Relaxed structures from a DFT study of Fe on Ga's site at the threading edge (a-type) dislocation in GaN (P63mc)

They can include metastable forms and reference structures, such as a clean host or a free molecule. Learned potentials proposed many of the starting structures, and made any amorphous part.

The defect in the dipole's cell (FeGa339N340, net moment 5 μB), relaxed in r2SCAN:
680
Lattice="27.1054 0 -0.0001 1.511 27.6512 -0.0001 0 0 10.3674" pbc="T T T"
Ga 12.819 1.769 -0.001
Ga 26.248 1.753 0
Ga 2.555 1.934 -0.001
Ga 9.427 1.946 -0.001
Ga 4.121 4.734 0.001
Ga 7.867 4.752 0.002
Ga 17.973 9.805 0.002
Ga 21.074 9.77 0.001
Ga 24.166 9.848 0.002
Ga 14.911 9.946 0.001
Ga 27.194 10.046 0.001
Ga 11.896 10.133 0.001
Ga 19.521 12.539 0.002
Ga 22.578 12.562 0.002
Ga 16.5 12.696 0.001
Ga 25.585 12.767 0
Ga 13.503 12.899 0.001
Ga 1.442 13.058 -0.001
Ga 10.528 13.126 0.001
Ga 4.451 13.267 -0.001
Ga 7.514 13.287 0
Fe 21.038 15.256 0.009
Ga 18.063 15.426 0.001
Ga 24.01 15.47 0.001
Ga 15.082 15.667 0.002
Ga 26.977 15.769 0.001
Ga 12.082 15.865 0.003
Ga 2.894 15.974 0.002
Ga 9.047 16.016 0.003
Ga 5.968 16.057 0.002
Ga 16.736 18.419 0.005
Ga 25.325 18.479 0.004
Ga 13.703 18.607 0.004
Ga 1.268 18.685 0.004
Ga 10.625 18.748 0.004
Ga 4.376 18.796 0.003
Ga 7.507 18.816 0.003
Ga 18.851 21.114 0.002
Ga 23.209 21.137 0
Ga 15.577 21.288 -0.001
Ga 12.341 21.448 0
Ga 2.652 21.489 0
Ga 9.118 21.542 0.001
Ga 5.891 21.557 0
Ga 21.031 23.7 0.005
Ga 17.527 23.897 0.004
Ga 24.544 23.916 0.004
Ga 14.145 24.077 0
Ga 27.947 24.101 0
Ga 4.196 24.242 0
Ga 10.809 24.227 0
Ga 7.506 24.284 0
Ga 19.345 26.493 -0.001
Ga 22.719 26.495 -0.001
Ga 15.941 26.662 0.001
Ga 26.139 26.666 0.001
Ga 2.442 26.841 0
Ga 12.554 26.838 0
Ga 5.834 26.992 -0.001
Ga 9.176 26.991 -0.001
N 17.977 9.815 1.947
N 21.077 9.778 1.945
N 24.171 9.857 1.945
N 14.906 9.956 1.948
N 11.878 10.147 1.947
N 27.211 10.054 1.943
N 3.035 10.377 1.925
N 8.943 10.42 1.926
N 5.988 10.651 1.901
N 19.525 12.559 1.937
N 22.574 12.581 1.936
N 16.504 12.707 1.942
N 25.581 12.776 1.939
N 13.509 12.918 1.946
N 1.435 13.069 1.938
N 10.533 13.138 1.94
N 4.438 13.295 1.931
N 7.526 13.316 1.931
N 21.037 15.293 1.942
N 18.048 15.43 1.933
N 24.021 15.472 1.932
N 15.084 15.687 1.946
N 26.973 15.784 1.942
N 12.088 15.882 1.945
N 2.885 15.991 1.941
N 9.058 16.033 1.942
N 5.969 16.07 1.941
N 19.574 18.111 1.91
N 22.486 18.128 1.909
N 16.694 18.442 1.942
N 25.363 18.499 1.94
N 13.686 18.623 1.946
N 1.284 18.696 1.944
N 4.382 18.802 1.946
N 7.51 18.822 1.947
N 10.623 18.759 1.947
N 18.588 21.156 1.931
N 23.465 21.177 1.929
N 26.578 21.342 1.949
N 19.521 1.532 1.964
N 16.192 1.588 1.965
N 22.857 1.574 1.965
N 12.818 1.746 1.965
N 26.25 1.726 1.964
N 2.56 1.909 1.967
N 9.422 1.925 1.968
N 5.995 2.086 1.974
N 17.881 4.278 1.96
N 21.164 4.264 1.959
N 24.473 4.334 1.96
N 14.586 4.372 1.961
N 0.731 4.494 1.963
N 11.242 4.536 1.964
N 4.168 4.707 1.972
N 7.818 4.726 1.973
N 19.524 7.008 1.954
N 22.734 7.029 1.954
N 16.322 7.074 1.955
N 25.956 7.144 1.955
N 13.12 7.214 1.956
N 2.093 7.361 1.952
N 9.892 7.414 1.954
N 5.212 7.796 1.951
N 6.78 7.808 1.953
N 15.492 21.301 1.95
N 12.316 21.448 1.953
N 2.677 21.484 1.952
N 9.114 21.538 1.954
N 5.898 21.551 1.954
N 21.031 23.64 1.981
N 17.513 23.886 1.969
N 24.557 23.901 1.968
N 14.137 24.062 1.961
N 27.955 24.081 1.961
N 4.198 24.223 1.961
N 10.809 24.211 1.961
N 7.507 24.268 1.961
N 19.35 26.462 1.97
N 22.714 26.461 1.97
N 15.94 26.638 1.966
N 26.14 26.636 1.965
N 2.442 26.813 1.964
N 12.554 26.814 1.964
N 5.831 26.967 1.966
N 9.18 26.967 1.966
Ga 19.915 19.937 2.496
Ga 22.142 19.953 2.493
Ga 17.85 0.674 2.591
Ga 21.192 0.673 2.591
Ga 14.471 0.827 2.592
Ga 24.585 0.824 2.592
Ga 0.888 1 2.593
Ga 11.085 1.004 2.593
Ga 4.308 1.17 2.591
Ga 7.68 1.172 2.591
Ga 16.216 3.438 2.592
Ga 19.52 3.381 2.592
Ga 22.831 3.422 2.591
Ga 12.88 3.588 2.592
Ga 26.186 3.564 2.592
Ga 2.483 3.75 2.596
Ga 9.498 3.769 2.596
Ga 5.995 3.966 2.597
Ga 17.908 6.122 2.592
Ga 21.135 6.106 2.592
Ga 14.685 6.217 2.592
Ga 24.374 6.176 2.592
Ga 0.529 6.331 2.591
Ga 11.449 6.378 2.591
Ga 3.819 6.531 2.592
Ga 8.174 6.553 2.594
Ga 19.519 8.847 2.595
Ga 16.401 8.916 2.596
Ga 22.65 8.867 2.595
Ga 25.758 8.98 2.596
Ga 13.323 9.058 2.596
Ga 1.7 9.187 2.597
Ga 10.291 9.247 2.597
Ga 4.611 9.553 2.59
Ga 7.378 9.571 2.59
Ga 17.978 11.647 2.594
Ga 21.057 11.607 2.593
Ga 24.132 11.689 2.594
Ga 14.945 11.8 2.595
Ga 27.151 11.896 2.593
Ga 11.946 11.999 2.594
Ga 3.007 12.198 2.592
Ga 8.973 12.242 2.593
Ga 5.988 12.407 2.592
Ga 19.509 14.374 2.595
Ga 22.577 14.395 2.595
Ga 16.499 14.54 2.592
Ga 25.582 14.607 2.59
Ga 13.525 14.767 2.593
Ga 1.437 14.899 2.593
Ga 10.53 14.97 2.593
Ga 4.446 15.099 2.595
Ga 7.507 15.12 2.595
Ga 21.036 17.094 2.58
Ga 18.059 17.248 2.587
Ga 24.013 17.289 2.586
Ga 15.131 17.533 2.593
Ga 26.936 17.62 2.593
Ga 12.116 17.719 2.593
Ga 2.86 17.814 2.594
Ga 5.952 17.891 2.594
Ga 9.053 17.857 2.594
Ga 16.984 20.264 2.588
Ga 25.08 20.314 2.587
Ga 13.86 20.454 2.587
Ga 28.221 20.519 2.588
Ga 4.306 20.629 2.59
Ga 10.692 20.589 2.59
Ga 7.504 20.651 2.591
Ga 19.159 22.914 2.593
Ga 22.905 22.932 2.592
Ga 15.763 23.12 2.586
Ga 26.316 23.157 2.586
Ga 2.561 23.312 2.588
Ga 12.434 23.279 2.588
Ga 5.864 23.384 2.59
Ga 9.144 23.372 2.59
Ga 21.031 25.545 2.588
Ga 17.599 25.72 2.591
Ga 24.472 25.732 2.591
Ga 14.206 25.896 2.591
Ga 27.885 25.912 2.591
Ga 4.167 26.062 2.591
Ga 7.506 26.111 2.59
Ga 10.837 26.052 2.591
N 17.912 6.126 4.546
N 21.128 6.113 4.545
N 14.709 6.216 4.545
N 24.349 6.181 4.544
N 0.448 6.323 4.541
N 11.534 6.364 4.542
N 3.561 6.489 4.521
N 8.437 6.51 4.523
N 19.516 8.841 4.539
N 16.403 8.905 4.539
N 22.644 8.861 4.538
N 13.341 9.042 4.538
N 25.742 8.968 4.536
N 1.662 9.167 4.532
N 10.333 9.223 4.534
N 4.539 9.539 4.502
N 7.453 9.555 4.503
N 17.967 11.63 4.533
N 21.057 11.593 4.531
N 24.141 11.672 4.531
N 14.939 11.783 4.537
N 27.158 11.881 4.533
N 11.943 11.978 4.537
N 3.004 12.193 4.524
N 8.979 12.235 4.525
N 5.989 12.371 4.513
N 19.497 14.347 4.526
N 22.591 14.368 4.525
N 16.493 14.527 4.531
N 25.591 14.597 4.529
N 13.517 14.747 4.538
N 1.444 14.889 4.532
N 10.523 14.959 4.535
N 4.453 15.083 4.529
N 7.5 15.104 4.53
N 21.038 17.018 4.496
N 18.084 17.246 4.515
N 23.991 17.289 4.514
N 15.149 17.518 4.538
N 26.921 17.611 4.535
N 12.12 17.709 4.54
N 2.856 17.806 4.537
N 9.049 17.848 4.539
N 5.949 17.885 4.538
N 20.245 19.86 4.544
N 21.814 19.871 4.542
N 17.134 20.252 4.546
N 24.933 20.305 4.544
N 13.906 20.451 4.548
N 28.176 20.521 4.546
N 4.293 20.634 4.546
N 10.704 20.59 4.547
N 7.502 20.655 4.546
N 17.846 0.698 4.558
N 21.196 0.698 4.558
N 14.471 0.851 4.556
N 24.585 0.852 4.556
N 0.886 1.028 4.557
N 11.085 1.028 4.558
N 4.313 1.204 4.562
N 7.676 1.203 4.562
N 19.519 3.396 4.553
N 22.829 3.442 4.552
N 16.217 3.454 4.553
N 12.888 3.603 4.553
N 26.177 3.584 4.553
N 2.47 3.765 4.561
N 9.512 3.78 4.561
N 5.995 4.026 4.573
N 19.208 22.94 4.565
N 22.859 22.96 4.564
N 15.784 23.13 4.556
N 26.296 23.171 4.555
N 2.554 23.33 4.552
N 12.44 23.293 4.553
N 5.862 23.4 4.551
N 9.145 23.386 4.552
N 21.031 25.579 4.566
N 17.604 25.741 4.559
N 24.467 25.756 4.559
N 14.208 25.919 4.556
N 27.882 25.939 4.556
N 4.169 26.09 4.556
N 7.505 26.133 4.555
N 10.834 26.077 4.557
Ga 4.884 7.714 5.085
Ga 7.111 7.73 5.088
Ga 16.188 1.613 5.182
Ga 19.52 1.554 5.182
Ga 22.86 1.603 5.183
Ga 12.819 1.769 5.183
Ga 26.248 1.753 5.183
Ga 2.555 1.934 5.183
Ga 9.427 1.946 5.183
Ga 5.995 2.12 5.18
Ga 17.881 4.292 5.181
Ga 21.162 4.28 5.181
Ga 14.592 4.385 5.18
Ga 24.466 4.353 5.18
Ga 0.711 4.508 5.178
Ga 11.262 4.545 5.178
Ga 4.121 4.734 5.184
Ga 7.867 4.752 5.185
Ga 19.522 7.013 5.182
Ga 22.72 7.035 5.182
Ga 16.333 7.075 5.182
Ga 25.911 7.145 5.18
Ga 13.166 7.211 5.179
Ga 1.946 7.352 5.18
Ga 10.042 7.402 5.181
Ga 17.973 9.807 5.185
Ga 21.074 9.772 5.185
Ga 24.166 9.85 5.186
Ga 14.911 9.946 5.185
Ga 27.195 10.046 5.185
Ga 11.896 10.132 5.185
Ga 3.012 10.376 5.179
Ga 8.969 10.417 5.18
Ga 5.99 10.575 5.168
Ga 19.519 12.541 5.185
Ga 22.58 12.563 5.185
Ga 16.497 12.695 5.185
Ga 25.588 12.766 5.184
Ga 13.502 12.899 5.185
Ga 1.443 13.058 5.183
Ga 10.527 13.126 5.185
Ga 4.452 13.267 5.183
Ga 7.514 13.287 5.184
Ga 21.038 15.258 5.177
Ga 18.052 15.425 5.183
Ga 24.02 15.468 5.183
Ga 15.08 15.666 5.186
Ga 26.979 15.769 5.185
Ga 12.081 15.865 5.187
Ga 2.894 15.975 5.186
Ga 9.047 16.016 5.187
Ga 5.969 16.057 5.186
Ga 19.647 18.097 5.18
Ga 22.417 18.115 5.18
Ga 16.735 18.418 5.188
Ga 25.326 18.479 5.188
Ga 13.703 18.607 5.188
Ga 1.269 18.684 5.188
Ga 10.625 18.748 5.188
Ga 4.376 18.796 5.187
Ga 7.507 18.816 5.187
Ga 18.851 21.113 5.185
Ga 23.208 21.135 5.183
Ga 15.577 21.288 5.183
Ga 26.497 21.334 5.182
Ga 12.341 21.448 5.184
Ga 2.652 21.489 5.183
Ga 9.118 21.542 5.184
Ga 5.891 21.558 5.184
Ga 21.031 23.7 5.189
Ga 17.527 23.897 5.188
Ga 24.544 23.915 5.188
Ga 14.145 24.077 5.184
Ga 27.946 24.101 5.184
Ga 4.196 24.242 5.183
Ga 10.809 24.227 5.183
Ga 7.506 24.284 5.183
Ga 19.345 26.493 5.183
Ga 22.719 26.495 5.183
Ga 15.941 26.662 5.185
Ga 26.139 26.665 5.185
Ga 2.442 26.841 5.184
Ga 12.554 26.838 5.184
Ga 5.834 26.992 5.183
Ga 9.176 26.991 5.183
N 19.521 1.532 7.147
N 16.192 1.588 7.149
N 22.857 1.574 7.148
N 12.818 1.746 7.148
N 26.25 1.726 7.148
N 17.881 4.278 7.143
N 21.164 4.264 7.143
N 24.473 4.334 7.144
N 14.586 4.372 7.145
N 0.731 4.494 7.147
N 11.242 4.536 7.148
N 19.524 7.008 7.137
N 22.734 7.029 7.137
N 16.322 7.074 7.139
N 25.956 7.144 7.138
N 13.12 7.214 7.14
N 2.093 7.361 7.136
N 9.892 7.414 7.138
N 5.212 7.796 7.135
N 6.78 7.808 7.137
N 17.977 9.816 7.13
N 21.078 9.777 7.129
N 24.171 9.858 7.129
N 14.906 9.957 7.132
N 11.878 10.147 7.13
N 27.211 10.055 7.127
N 3.035 10.377 7.108
N 8.943 10.42 7.109
N 5.988 10.651 7.085
N 19.527 12.557 7.119
N 22.572 12.578 7.118
N 16.504 12.707 7.127
N 25.58 12.777 7.124
N 13.509 12.918 7.13
N 1.435 13.068 7.122
N 10.533 13.138 7.124
N 4.437 13.295 7.114
N 7.526 13.316 7.115
N 21.037 15.294 7.097
N 18.047 15.432 7.115
N 24.023 15.475 7.113
N 15.085 15.687 7.129
N 26.973 15.784 7.126
N 12.088 15.882 7.129
N 2.885 15.991 7.124
N 9.058 16.033 7.126
N 5.969 16.07 7.125
N 19.571 18.113 7.093
N 22.489 18.13 7.092
N 16.693 18.443 7.125
N 25.364 18.499 7.123
N 13.685 18.623 7.13
N 1.284 18.696 7.128
N 4.382 18.802 7.13
N 7.51 18.822 7.131
N 10.623 18.759 7.131
N 18.588 21.156 7.114
N 23.465 21.177 7.113
N 15.492 21.301 7.134
N 26.579 21.343 7.133
N 12.316 21.448 7.137
N 2.677 21.484 7.136
N 9.114 21.538 7.138
N 5.898 21.551 7.137
N 14.137 24.063 7.145
N 27.955 24.081 7.145
N 4.198 24.223 7.144
N 10.809 24.211 7.145
N 7.507 24.268 7.144
N 15.94 26.638 7.15
N 26.14 26.636 7.149
N 2.442 26.813 7.148
N 12.554 26.814 7.148
N 5.831 26.967 7.15
N 2.56 1.909 7.151
N 9.422 1.925 7.151
N 5.995 2.087 7.158
N 4.168 4.707 7.156
N 7.818 4.726 7.157
N 21.031 23.64 7.165
N 17.513 23.886 7.153
N 24.557 23.901 7.152
N 19.35 26.462 7.154
N 22.714 26.461 7.154
N 9.18 26.968 7.15
Ga 21.037 17.091 7.75
Ga 19.915 19.937 7.679
Ga 22.142 19.953 7.676
Ga 17.85 0.674 7.775
Ga 21.192 0.673 7.775
Ga 14.471 0.827 7.776
Ga 24.585 0.824 7.776
Ga 0.888 1 7.777
Ga 11.085 1.004 7.777
Ga 4.308 1.17 7.775
Ga 7.68 1.172 7.775
Ga 16.216 3.438 7.775
Ga 19.52 3.381 7.775
Ga 22.831 3.422 7.775
Ga 12.88 3.588 7.776
Ga 26.186 3.564 7.776
Ga 2.483 3.75 7.78
Ga 9.498 3.769 7.78
Ga 5.995 3.966 7.781
Ga 17.908 6.122 7.776
Ga 21.135 6.106 7.776
Ga 14.685 6.217 7.776
Ga 24.374 6.176 7.775
Ga 0.529 6.331 7.775
Ga 11.449 6.378 7.775
Ga 3.819 6.531 7.776
Ga 8.174 6.553 7.778
Ga 19.519 8.847 7.778
Ga 16.401 8.916 7.779
Ga 22.65 8.867 7.778
Ga 25.758 8.98 7.779
Ga 13.324 9.058 7.78
Ga 1.7 9.187 7.781
Ga 10.291 9.247 7.781
Ga 4.611 9.553 7.774
Ga 7.378 9.571 7.774
Ga 17.98 11.648 7.779
Ga 21.057 11.605 7.777
Ga 24.131 11.69 7.779
Ga 14.946 11.8 7.779
Ga 27.151 11.897 7.776
Ga 11.947 11.999 7.777
Ga 3.007 12.198 7.776
Ga 8.973 12.242 7.777
Ga 5.988 12.407 7.776
Ga 19.512 14.376 7.766
Ga 22.575 14.396 7.765
Ga 16.501 14.54 7.778
Ga 25.58 14.608 7.776
Ga 13.525 14.767 7.777
Ga 1.437 14.899 7.776
Ga 10.53 14.97 7.777
Ga 4.446 15.099 7.778
Ga 7.507 15.12 7.778
Ga 18.058 17.249 7.771
Ga 24.013 17.291 7.77
Ga 15.131 17.533 7.776
Ga 26.937 17.62 7.776
Ga 12.116 17.719 7.777
Ga 2.86 17.814 7.778
Ga 5.952 17.891 7.777
Ga 9.052 17.857 7.777
Ga 16.983 20.264 7.772
Ga 25.081 20.314 7.771
Ga 13.859 20.454 7.771
Ga 28.221 20.519 7.771
Ga 4.306 20.629 7.773
Ga 10.692 20.589 7.773
Ga 7.504 20.651 7.774
Ga 19.159 22.914 7.777
Ga 22.905 22.932 7.776
Ga 15.763 23.12 7.769
Ga 26.316 23.157 7.769
Ga 2.561 23.312 7.772
Ga 12.434 23.279 7.772
Ga 5.864 23.384 7.773
Ga 9.145 23.372 7.773
Ga 21.031 25.546 7.772
Ga 17.599 25.72 7.775
Ga 24.472 25.732 7.775
Ga 14.206 25.896 7.775
Ga 27.885 25.912 7.775
Ga 4.167 26.062 7.774
Ga 7.506 26.111 7.774
Ga 10.837 26.052 7.774
N 17.846 0.698 9.742
N 21.196 0.698 9.742
N 14.471 0.851 9.74
N 24.585 0.852 9.739
N 0.887 1.028 9.741
N 11.085 1.028 9.742
N 4.313 1.204 9.746
N 7.676 1.203 9.746
N 19.519 3.396 9.736
N 22.829 3.441 9.736
N 16.217 3.454 9.737
N 12.888 3.603 9.737
N 26.177 3.584 9.737
N 2.47 3.765 9.744
N 9.512 3.78 9.745
N 17.911 6.126 9.729
N 21.128 6.112 9.729
N 14.709 6.216 9.729
N 24.349 6.18 9.728
N 0.448 6.322 9.725
N 11.533 6.365 9.726
N 3.561 6.49 9.705
N 8.437 6.51 9.707
N 19.516 8.84 9.722
N 16.402 8.905 9.723
N 22.644 8.86 9.722
N 13.341 9.043 9.722
N 25.742 8.967 9.72
N 1.662 9.167 9.716
N 10.333 9.223 9.718
N 4.539 9.539 9.686
N 7.454 9.556 9.687
N 17.968 11.627 9.718
N 21.056 11.59 9.716
N 24.141 11.669 9.717
N 14.94 11.784 9.72
N 27.156 11.882 9.717
N 11.943 11.979 9.721
N 3.003 12.193 9.708
N 8.979 12.235 9.709
N 5.989 12.371 9.697
N 19.49 14.335 9.691
N 22.598 14.357 9.691
N 16.497 14.53 9.717
N 25.587 14.6 9.715
N 13.519 14.748 9.722
N 1.443 14.889 9.716
N 10.524 14.959 9.718
N 4.452 15.083 9.713
N 7.5 15.104 9.713
N 21.039 17.021 9.665
N 18.086 17.248 9.7
N 23.989 17.29 9.699
N 15.15 17.519 9.722
N 26.92 17.611 9.719
N 12.121 17.709 9.724
N 2.855 17.806 9.721
N 9.049 17.848 9.722
N 5.948 17.885 9.721
N 20.247 19.863 9.728
N 21.814 19.875 9.726
N 17.135 20.252 9.729
N 24.933 20.306 9.727
N 13.906 20.452 9.732
N 28.176 20.521 9.73
N 4.293 20.634 9.729
N 10.704 20.59 9.731
N 7.502 20.655 9.73
N 19.208 22.941 9.749
N 22.859 22.961 9.747
N 15.784 23.13 9.74
N 26.296 23.171 9.739
N 2.554 23.33 9.736
N 12.44 23.293 9.737
N 5.862 23.4 9.735
N 9.145 23.386 9.735
N 21.031 25.579 9.749
N 17.604 25.741 9.743
N 24.467 25.757 9.742
N 14.208 25.919 9.74
N 27.882 25.939 9.739
N 4.169 26.09 9.74
N 7.505 26.133 9.739
N 10.834 26.077 9.74
N 5.995 4.026 9.757
Ga 4.885 7.714 10.269
Ga 7.111 7.73 10.272
Ga 16.188 1.613 10.366
Ga 19.52 1.554 10.366
Ga 22.86 1.603 10.366
Ga 5.995 2.12 10.364
Ga 17.881 4.292 10.365
Ga 21.162 4.279 10.365
Ga 14.591 4.385 10.364
Ga 24.466 4.352 10.364
Ga 0.711 4.508 10.362
Ga 11.262 4.545 10.361
Ga 19.522 7.012 10.366
Ga 22.72 7.034 10.365
Ga 16.333 7.075 10.365
Ga 25.911 7.145 10.363
Ga 13.167 7.211 10.363
Ga 1.946 7.352 10.363
Ga 10.042 7.402 10.364
Ga 3.012 10.376 10.363
Ga 8.969 10.417 10.364
Ga 5.99 10.575 10.352
Ga 19.649 18.098 10.365
Ga 22.415 18.117 10.365
Ga 26.497 21.334 10.366
